Relaxed structures: R-3m B13C2(01-15) on P4/mmm BaNb4O6(001)

1 cell of B13C2(01-15) on 3 of BaNb4O6(001), with [2-1-10] along [110]; the film is strained by +4.8% and −2.4% in the plane and −0.2% along its normal. The learned potential PET-MAD placed the film on the substrate, for up to three pairs of terminations. DFT then relaxed up to 6 Å on each side of the interface, with the rest of the substrate held and the rest of the film rigid, and the same atoms of each slab alone.

The interface (65 B, 6 Ba, 10 C, 24 Nb and 36 O atoms), relaxed in r2SCAN+rVV10:
141
Lattice="4.1809 4.1809 0 -8.3617 4.1809 0 0 0 40.32" pbc="T T F"
O -2.095 2.09 7.056
O 2.086 2.09 7.056
O -2.095 6.27 7.056
Ba 0.002 0.001 7.163
Ba -4.179 4.182 7.163
Ba 0.002 4.182 7.163
O -4.181 2.092 9.002
O 0 2.092 9.002
O -6.273 4.18 9.002
O -2.092 4.18 9.002
O 2.088 4.18 9.002
O -4.181 6.273 9.002
Nb -2.09 2.091 9.096
Nb 2.091 2.091 9.096
Nb -2.09 6.272 9.096
Nb -0.002 2.088 11.134
Nb -6.269 4.183 11.135
O -4.181 4.178 11.11
Nb -2.089 4.183 11.135
O -0.001 4.178 11.11
Nb 2.092 4.183 11.135
Nb -4.183 6.269 11.134
Nb -0.002 6.269 11.134
O -4.181 8.359 11.11
Nb -2.09 2.09 13.149
Nb 2.09 2.09 13.149
Nb -2.09 6.271 13.149
O -4.181 2.09 13.241
O 0 2.09 13.241
O -6.271 4.181 13.241
O -2.09 4.181 13.241
O 2.09 4.181 13.241
O -4.181 6.271 13.241
Ba 0 0 15.228
O -2.09 2.09 15.228
O 2.09 2.09 15.228
Ba -4.181 4.181 15.228
Ba 0 4.181 15.228
O -2.09 6.271 15.228
O -4.179 2.099 17.147
O -2.1 4.179 17.146
O -0.004 2.071 17.198
O 2.106 4.182 17.18
Nb -2.096 2.096 17.284
O -6.279 4.178 17.317
Nb -6.263 6.255 17.334
O -4.182 6.277 17.322
Nb -2.095 6.274 17.334
Nb -2.087 4.198 19.244
Nb -0.017 6.264 19.245
Nb 0.045 2.098 19.318
Nb 2.081 4.124 19.292
O -0.003 4.181 19.254
O -0.006 0.005 19.38
Nb -6.278 4.22 19.441
O -4.188 4.187 19.368
Nb -4.21 6.281 19.44
O -2.095 4.163 21.305
O 2.044 4.213 21.307
O 0.002 6.257 21.297
O -0.047 2.168 21.352
Nb 1.941 2.23 21.438
Nb -1.938 6.091 21.381
O -6.288 4.239 21.627
Nb -2.126 2.089 21.694
O -4.229 6.327 21.657
B -6.664 3.821 22.997
B -3.754 6.717 23.012
B -1.159 0.905 23.526
B -2.058 6.313 23.528
B -2.935 2.939 23.662
B -4.061 8.294 23.725
B 1.495 5.436 23.93
B -1.393 2.477 24
B 1.777 3.772 24.084
C -3.932 3.98 24.244
C 2.085 2.274 24.415
B -5.507 3.533 24.363
B -3.432 5.543 24.359
B -6.743 4.825 24.477
B -4.658 6.774 24.544
B -0.568 3.354 25.228
B 0.677 4.628 25.228
B -1.933 6.166 25.238
B -3.433 3.474 25.526
B -3.923 8.172 25.493
B 1.179 2.974 25.648
B -6.404 3.66 25.926
B -0.881 5 25.913
B -3.578 6.448 25.941
C -0.695 0.671 26.467
B -0.209 2.248 26.566
B 1.912 4.363 26.597
C -3.015 2.988 26.819
B -1.44 3.488 26.781
B 0.677 5.598 26.769
B -5.594 4.304 27.346
B -4.284 5.607 27.348
B 1.345 2.842 27.412
B -0.215 0.207 27.747
B -0.698 4.888 27.674
B -3.897 3.89 27.816
B -0.295 3.168 28.124
B 1.002 4.478 28.125
B -5.918 5.906 28.065
C -1.614 5.791 28.634
B -5.312 3.172 28.726
B -3.174 5.301 28.723
B -6.526 4.403 28.918
B -4.408 6.519 28.92
C -3.902 8.076 28.997
B -1.039 2.324 29.502
B 1.849 5.211 29.507
B -3.776 3.774 29.574
B -0.627 0.61 29.942
B -1.191 5.376 29.948
B -5.799 5.793 29.851
B -2.663 2.656 30.202
B -5.399 4.107 30.269
B -4.101 5.4 30.279
B 0.109 2.031 30.833
C 1.647 2.518 30.804
B 2.135 4.058 30.84
B -1.114 3.272 31.039
B 0.904 5.292 31.042
C -0.623 4.803 31.152
B -6.19 3.23 31.593
B -3.229 6.194 31.621
B -0.512 0.484 31.724
B -2.542 2.543 31.999
B -1.542 5.772 32.073
B -0.919 2.054 32.233
B 2.006 2.117 32.156
B 2.118 5.102 32.233
B -3.548 7.802 32.434
B -2.97 4.858 32.628
B -4.934 3.069 32.73
C -3.524 3.51 32.776
B -6.217 4.325 32.949
B -4.39 6.429 32.928
C -5.63 5.688 33.234

The strained slab of R-3m B13C2(01-15) alone (65 B and 10 C atoms), relaxed in r2SCAN+rVV10:
75
Lattice="4.1809 4.1809 0 -8.3617 4.1809 0 0 0 24" pbc="T T F"
B -3.709 6.653 6.95
B -6.747 3.597 6.973
B -0.881 1.133 7.27
B -2.212 6.278 7.361
B -4.112 8.219 7.493
B -2.388 1.395 7.745
B 0.459 2.333 7.799
B -1.261 2.597 7.817
B -2.976 2.883 7.929
B -5.552 3.391 8.198
B -3.53 5.468 8.2
C 1.894 2.093 8.28
C -4.005 3.908 8.254
B -4.864 6.712 8.267
B -6.782 4.66 8.363
B -0.472 3.501 9.046
B 0.784 4.761 9.048
B -1.973 6.067 9.076
B -4.011 8.098 9.301
B 1.192 2.99 9.446
B -6.49 3.539 9.748
B -3.682 3.649 9.692
B -3.662 6.411 9.731
B -0.825 5.055 9.752
C -0.68 0.688 10.284
B -0.191 2.263 10.412
B 1.927 4.392 10.362
B -1.406 3.496 10.614
B 0.693 5.611 10.608
C -2.939 2.97 10.706
B 1.337 2.825 11.225
B -5.623 4.258 11.154
B -4.304 5.59 11.156
B -0.695 4.878 11.494
B -0.212 0.198 11.566
B -3.894 3.881 11.635
B -0.292 3.159 11.943
B 1.005 4.469 11.945
B -5.915 5.897 11.884
B -5.309 3.163 12.545
B -3.171 5.291 12.543
C -1.611 5.782 12.453
B -6.523 4.394 12.738
B -4.405 6.51 12.739
C -3.899 8.066 12.816
B -1.036 2.315 13.322
B 1.852 5.202 13.326
B -3.773 3.765 13.393
B -5.796 5.783 13.67
B -0.624 0.601 13.761
B -1.188 5.367 13.768
B -2.66 2.646 14.021
B -5.396 4.097 14.088
B -4.098 5.391 14.098
C 1.65 2.509 14.623
B 0.112 2.022 14.652
B 2.137 4.049 14.659
B -1.111 3.263 14.858
B 0.907 5.283 14.862
C -0.62 4.793 14.971
B -6.187 3.221 15.412
B -3.226 6.185 15.44
B -0.509 0.475 15.543
B -2.539 2.534 15.818
B -1.54 5.763 15.892
B 2.009 2.108 15.975
B -0.916 2.045 16.053
B 2.121 5.092 16.052
B -3.545 7.793 16.253
B -2.967 4.848 16.447
B -4.932 3.06 16.549
C -3.521 3.501 16.596
B -4.387 6.42 16.747
B -6.214 4.315 16.768
C -5.627 5.678 17.053

The interface (65 B, 6 Ba, 10 C, 24 Nb and 36 O atoms), relaxed in r2SCAN+rVV10:
141
Lattice="4.1809 4.1809 0 -8.3617 4.1809 0 0 0 40.32" pbc="T T F"
O -2.095 2.09 6.963
O 2.086 2.09 6.963
O -2.095 6.27 6.963
Ba 0.002 0.001 7.071
Ba -4.179 4.182 7.071
Ba 0.002 4.182 7.071
O -4.181 2.092 8.909
O 0 2.092 8.909
O -6.273 4.18 8.909
O -2.092 4.18 8.909
O 2.088 4.18 8.909
O -4.181 6.273 8.909
Nb -2.09 2.091 9.003
Nb 2.091 2.091 9.003
Nb -2.09 6.272 9.003
Nb -0.002 2.088 11.042
Nb -6.269 4.183 11.042
O -4.181 4.178 11.017
Nb -2.089 4.183 11.042
O -0.001 4.178 11.017
Nb 2.092 4.183 11.042
Nb -4.183 6.269 11.042
Nb -0.002 6.269 11.042
O -4.181 8.359 11.017
O -4.181 2.09 13.148
Nb -2.09 2.09 13.057
O 0 2.09 13.148
Nb 2.09 2.09 13.057
O -6.271 4.181 13.148
O -2.09 4.181 13.148
O 2.09 4.181 13.148
O -4.181 6.271 13.148
Nb -2.09 6.271 13.057
Ba 0 0 15.135
O -2.09 2.09 15.135
O 2.09 2.09 15.135
Ba -4.181 4.181 15.135
Ba 0 4.181 15.135
O -2.09 6.271 15.135
O -4.181 2.093 17.128
O -0.007 2.083 17.094
O -6.276 4.176 17.136
O -2.1 4.173 17.149
O 2.078 4.179 17.065
O -4.188 6.245 17.101
Nb -2.095 2.098 17.229
Nb -6.271 6.262 17.221
Nb -2.092 6.262 17.242
O -0.008 0.008 19.241
Nb -0.006 2.103 19.23
O -4.184 4.174 19.25
O -0.004 4.18 19.247
Nb 2.091 4.161 19.183
Nb -4.155 6.283 19.24
Nb -6.284 4.14 19.273
Nb -2.086 4.197 19.304
Nb -0.061 6.257 19.267
O -0.012 2.079 21.238
O 2.058 4.232 21.158
O -4.122 6.188 21.218
O -4.206 2.127 21.298
O -6.278 4.227 21.325
O -2.108 4.154 21.348
Nb -2.069 6.298 21.466
Nb 2.054 2.15 21.6
Nb -2.129 2.033 21.751
C -5.137 7.27 23.281
B -0.504 0.37 23.506
C 0.971 5.31 23.624
B 1.768 2.587 23.704
B 0.557 3.854 23.746
B -1.707 1.552 23.796
B -1.676 6.654 24.046
B -7.279 5.23 24.134
B -4.677 3.626 24.312
B -0.974 3.032 24.373
B -4.54 6.623 24.401
B 0.01 6.201 24.493
B -6.222 4.071 24.776
B -0.503 1.358 24.981
B 0.69 2.613 24.995
C -1.872 3.93 25.347
B -1.395 5.501 25.42
B -3.424 3.438 25.46
B -2.622 6.728 25.633
B -4.668 4.687 25.677
C -4.187 6.241 25.74
B 1.576 3.395 26.306
B 2.897 4.649 26.304
B 0.135 6.091 26.299
B -1.379 3.451 26.628
B -6.078 3.948 26.573
B -5.084 7.143 26.717
B -4.355 3.549 27.02
B 1.256 5.001 26.962
B -1.495 6.42 26.993
C -6.973 4.854 27.538
B -0.179 0.166 27.645
B 1.885 2.245 27.632
B -1.396 1.402 27.841
B 0.662 3.477 27.846
C -0.904 2.976 27.907
B -3.518 4.286 28.414
B -2.227 5.6 28.414
B -4.962 7.043 28.476
B 1.382 4.877 28.726
B -6.496 4.377 28.799
B -1.817 3.88 28.868
B -3.852 5.921 29.116
B 1.752 3.124 29.218
B 3.098 4.46 29.215
C 0.462 5.823 29.626
B -3.209 3.168 29.749
B -1.072 5.295 29.749
B -4.434 4.394 29.934
B -2.298 6.517 29.972
C -6.006 3.904 30.07
B 1.046 2.262 30.634
B -1.627 3.762 30.61
B -0.273 0.905 30.657
B 1.109 5.111 30.692
B -3.696 5.792 30.868
B -6.937 4.719 31.098
B -0.614 2.605 31.296
B -3.195 4.13 31.279
B -1.924 5.411 31.315
B -6.189 6.154 32.003
C -4.598 6.468 32.044
C 1.403 4.759 32.105
B -4.151 8.066 32.087
B -1.225 1.04 32.175
B 0.909 3.211 32.17
B -4.055 3.341 32.545
B -4.289 5.02 32.506
B 0.346 5.688 32.583
B -1.104 6.275 32.669
B -6.821 4.619 32.9
B -0.408 2.37 32.991
B -5.55 3.647 33.048
B -0.027 0.846 33.409
B 1.116 2 33.384

The strained slab of R-3m B13C2(01-15) alone (65 B and 10 C atoms), relaxed in r2SCAN+rVV10:
75
Lattice="4.1809 4.1809 0 -8.3617 4.1809 0 0 0 24" pbc="T T F"
C 2.943 3.274 6.81
B -0.43 0.322 7.061
B 1.716 2.47 7.068
B -1.806 1.52 7.36
B 0.503 3.838 7.365
C 0.959 5.255 7.352
B 1.014 1.023 7.671
B -4.67 3.672 7.922
B -1.636 6.707 7.926
B -4.849 6.881 8.028
B -0.966 3.002 8.066
B 0 6.214 8.148
B -6.23 4.087 8.411
B -0.557 1.362 8.595
B 0.674 2.589 8.595
C -1.903 3.938 8.979
B -3.461 3.476 9.104
B -1.443 5.496 9.109
B -4.714 4.733 9.29
C -4.278 6.312 9.26
B -2.699 6.754 9.287
B 1.525 3.391 9.928
B 2.825 4.69 9.929
B 0.079 6.133 9.968
B -1.397 3.429 10.243
B -6.128 3.985 10.219
B -5.141 7.175 10.34
B -4.406 3.597 10.648
B 1.203 5.013 10.599
B -1.567 6.45 10.649
C -7.029 4.882 11.178
B -0.234 0.195 11.27
B 1.837 2.269 11.269
B -1.454 1.421 11.483
C -0.955 2.995 11.544
B 0.613 3.495 11.476
B -3.569 4.305 12.052
B -2.277 5.619 12.051
B -5.013 7.062 12.114
B -6.547 4.397 12.436
B 1.331 4.896 12.363
B -1.868 3.899 12.505
B -3.903 5.941 12.753
B 1.701 3.144 12.855
B 3.048 4.479 12.852
C 0.411 5.843 13.263
B -3.26 3.188 13.387
B -1.123 5.314 13.386
B -4.485 4.414 13.571
B -2.349 6.536 13.609
C -6.057 3.923 13.707
B -1.678 3.781 14.248
B -0.324 0.925 14.294
B 0.996 2.281 14.272
B 1.058 5.13 14.329
B -3.747 5.811 14.505
B -6.988 4.739 14.735
B -0.665 2.625 14.933
B -3.245 4.15 14.916
B -1.975 5.43 14.952
B -6.24 6.174 15.64
C 1.352 4.778 15.742
C -4.649 6.488 15.681
B -4.202 8.086 15.725
B -1.276 1.059 15.812
B 0.858 3.231 15.807
B -4.34 5.04 16.143
B -4.106 3.361 16.182
B 0.296 5.707 16.22
B -1.155 6.294 16.306
B -6.872 4.638 16.537
B -0.458 2.39 16.628
B -5.6 3.667 16.686
B -0.078 0.866 17.046
B 1.066 2.02 17.021

The interface (65 B, 6 Ba, 10 C, 24 Nb and 36 O atoms), relaxed in r2SCAN+rVV10:
141
Lattice="4.1809 4.1809 0 -8.3617 4.1809 0 0 0 40.32" pbc="T T F"
O -2.095 2.09 6.853
O 2.086 2.09 6.853
O -2.095 6.27 6.853
Ba 0.002 0.001 6.96
Ba -4.179 4.182 6.96
Ba 0.002 4.182 6.96
O -4.181 2.092 8.799
O 0 2.092 8.799
O -6.273 4.18 8.799
O -2.092 4.18 8.799
O 2.088 4.18 8.799
O -4.181 6.273 8.799
Nb -2.09 2.091 8.893
Nb 2.091 2.091 8.893
Nb -2.09 6.272 8.893
Nb -0.002 2.088 10.931
Nb -6.269 4.183 10.932
O -4.181 4.178 10.906
Nb -2.089 4.183 10.932
O -0.001 4.178 10.906
Nb 2.092 4.183 10.932
Nb -4.183 6.269 10.931
Nb -0.002 6.269 10.931
O -4.181 8.359 10.906
Nb -2.09 2.09 12.946
Nb 2.09 2.09 12.946
Nb -2.09 6.271 12.946
O -4.181 2.09 13.038
O 0 2.09 13.038
O -6.271 4.181 13.038
O -2.09 4.181 13.038
O 2.09 4.181 13.038
O -4.181 6.271 13.038
Ba 0 0 15.024
O -2.09 2.09 15.024
O 2.09 2.09 15.024
Ba -4.181 4.181 15.024
Ba 0 4.181 15.024
O -2.09 6.271 15.024
O -4.172 2.09 17.036
O 0 2.081 16.99
O -6.255 4.174 17
O -2.081 4.172 17.036
O 2.09 4.182 16.985
O -4.175 6.258 16.996
Nb -2.091 2.091 17.11
Nb 2.088 2.091 17.109
Nb -2.076 6.26 17.114
Nb 0.015 2.108 19.091
Nb -6.279 4.144 19.1
O -0.006 4.187 19.092
Nb 2.072 4.158 19.084
Nb -4.144 6.274 19.096
O -0.017 0.014 19.164
O -4.179 4.179 19.151
Nb -2.084 4.199 19.174
Nb -0.011 6.266 19.178
O -0.043 2.307 21.109
O 1.889 4.216 21.106
O -6.264 4.157 21.182
O -2.095 4.225 21.248
Nb -6.142 6.141 21.241
O -4.163 6.269 21.175
Nb -2.085 6.257 21.196
O -0.045 6.276 21.248
Nb -2.297 2.296 21.876
B 0.126 1.92 22.489
B 2.284 4.061 22.483
C -0.689 0.704 22.852
B 1.616 2.581 23.361
B -5.152 4.016 23.44
B -3.985 5.18 23.434
B -3.514 3.537 23.649
B -0.265 4.472 23.942
B 1.365 4.166 24.047
B -5.58 5.605 23.953
B 0.036 2.841 24.051
B -0.37 0.383 24.28
C -1.243 5.448 24.543
B -4.915 2.818 24.637
B -2.794 4.935 24.637
B -6.212 4.06 24.831
B -4.035 6.234 24.832
C -3.572 7.776 24.922
B -0.638 1.988 25.458
B -3.38 3.402 25.474
B 2.217 4.841 25.458
B -5.43 5.454 25.769
B -0.802 5.006 25.877
B -0.205 0.231 26.013
B -2.274 2.297 26.14
B -5.038 3.736 26.197
B -3.711 5.058 26.198
C 2.037 2.167 26.749
B 0.465 1.685 26.851
B 2.522 3.738 26.851
B -0.761 2.898 27.028
B 1.308 4.965 27.029
C -0.266 4.47 27.09
B -5.764 2.908 27.637
B -2.874 5.775 27.637
B -0.138 0.171 27.699
B -2.155 2.185 27.949
B -5.853 5.866 28.021
B -1.174 5.369 28.09
B -3.195 7.385 28.339
B -0.455 1.775 28.399
B 2.429 4.646 28.398
C -3.097 3.116 28.846
B -4.628 2.59 28.969
B -2.571 4.646 28.972
B -5.859 3.809 29.194
B -3.792 5.872 29.195
C -5.362 5.377 29.28
B 0.401 2.492 29.81
B 1.709 3.795 29.808
B -1.04 5.241 29.835
B -2.398 2.415 29.889
B -3.055 7.253 30.116
B -6.245 6.259 30.273
B 0.051 4.148 30.498
B -2.647 5.543 30.543
B -1.342 6.847 30.538
C -3.956 8.155 31.105
B 0.71 1.331 31.157
B 2.867 3.486 31.158
C -2.051 2.071 31.292
B -0.524 2.584 31.363
B 1.617 4.722 31.363
B -3.046 3.043 31.776
B -4.639 3.454 31.824
B -3.436 4.653 31.825
B -6.071 6.093 32.071
B 0.306 3.894 32.188
B -3.489 7.694 32.401
B 0.699 2.364 32.565
B 1.836 3.503 32.568
B -4.928 4.945 32.599
B -3.469 5.766 33.045
B -5.751 3.499 33.058
C -2.802 7.002 33.466

The strained slab of R-3m B13C2(01-15) alone (65 B and 10 C atoms), relaxed in r2SCAN+rVV10:
75
Lattice="4.1809 4.1809 0 -8.3617 4.1809 0 0 0 24" pbc="T T F"
C -0.564 0.578 6.447
B 0.229 1.755 6.787
B 2.438 3.968 6.787
B 1.699 2.496 7.354
B -5.062 3.944 7.417
B -3.933 5.073 7.417
B -4.109 8.301 7.618
B -3.559 3.569 7.816
B -5.504 5.515 7.913
B -0.183 4.376 7.969
B 0.202 2.749 8.175
B 1.445 3.992 8.175
C -1.162 5.354 8.542
B -4.856 2.738 8.641
B -2.727 4.866 8.64
B -6.136 3.974 8.807
B -3.962 6.147 8.808
C -3.525 7.717 8.827
B -0.618 1.912 9.486
B -3.318 3.327 9.51
B 2.281 4.811 9.487
B -5.372 5.384 9.732
B -0.202 0.216 9.902
B -0.733 4.926 9.885
B -2.223 2.237 10.174
B -4.987 3.664 10.194
B -3.651 4.995 10.194
C -6.262 6.276 10.727
B 0.523 1.604 10.815
B 2.592 3.671 10.815
B -0.708 2.829 11.026
B 1.366 4.901 11.027
C -0.204 4.398 11.099
B -2.816 5.706 11.618
B -1.525 7.021 11.618
B -0.08 0.102 11.68
B -2.097 2.117 11.93
B -5.795 5.798 12.003
B -1.116 5.3 12.072
B -3.136 7.316 12.321
B -0.397 1.707 12.381
B 2.487 4.578 12.38
C -3.039 3.047 12.827
B -4.57 2.521 12.95
B -2.513 4.577 12.953
B -5.801 3.74 13.176
B -3.733 5.803 13.177
C -5.304 5.309 13.262
B 0.459 2.423 13.792
B 1.767 3.727 13.79
B -0.982 5.173 13.817
B -2.34 2.346 13.871
B -2.997 7.184 14.098
B -6.187 6.191 14.255
B 0.109 4.079 14.48
B -2.589 5.474 14.525
B -1.284 6.779 14.519
B 0.769 1.262 15.139
B 2.925 3.417 15.14
C -3.898 8.086 15.087
C -1.993 2.002 15.274
B -0.466 2.515 15.345
B 1.676 4.653 15.345
B -2.988 2.975 15.758
B -4.581 3.385 15.805
B -3.378 4.584 15.806
B -6.013 6.024 16.053
B 0.364 3.825 16.17
B -3.431 7.626 16.383
B 0.757 2.296 16.547
B 1.894 3.435 16.55
B -4.87 4.876 16.581
B -5.692 3.431 17.04
B -3.411 5.697 17.026
C -2.744 6.933 17.448
